Relaxed structures: CrFeCoGe

Films of CrFeCoGe with (110) faces were cut to different thicknesses. Each has the bulk's composition, and bare surfaces. The in-plane lattice was held at the bulk's, and all atoms relaxed.

The (110) surface of CrFeCoGe (F-43m), 4.0 Å film, spin-polarized, relaxed in PBEsol (doubtful):
8
Lattice="5.6373 0 0 0 3.9861 0 0 0 14.9931" pbc="T T F"
Ge 5.623 1.993 6.337
Cr 2.884 1.993 6.479
Co 1.349 0 6.595
Fe 4.237 0 6.657
Fe 1.418 1.993 8.336
Co 4.168 1.993 8.398
Cr 0.065 0 8.514
Ge 2.804 0 8.656

The (110) surface of CrFeCoGe (F-43m), 6.0 Å film, spin-polarized, relaxed in PBEsol (doubtful):
12
Lattice="5.6373 0 0 0 3.9861 0 0 0 16.9861" pbc="T T F"
Ge 0.026 1.993 6.337
Cr 2.842 1.993 6.509
Co 1.362 0 6.641
Fe 4.267 0 6.628
Ge 2.802 0 8.493
Cr 5.585 0 8.493
Fe 1.375 1.993 8.493
Co 4.25 1.993 8.493
Co 1.362 0 10.346
Fe 4.267 0 10.358
Cr 2.842 1.993 10.477
Ge 0.026 1.993 10.649

The (110) surface of CrFeCoGe (F-43m), 8.0 Å film, spin-polarized, relaxed in PBEsol (doubtful):
16
Lattice="5.6373 0 0 0 3.9861 0 0 0 18.9792" pbc="T T F"
Ge 0.048 1.993 6.372
Cr 2.872 1.993 6.474
Fe 4.27 0 6.644
Co 1.401 0 6.654
Cr 5.579 0 8.44
Ge 2.792 0 8.549
Fe 1.398 1.993 8.486
Co 4.189 1.993 8.514
Ge 5.611 1.993 10.431
Co 1.37 0 10.465
Fe 4.216 0 10.493
Cr 2.761 1.993 10.539
Fe 1.451 1.993 12.335
Co 4.219 1.993 12.325
Cr 0.054 0 12.505
Ge 2.867 0 12.608
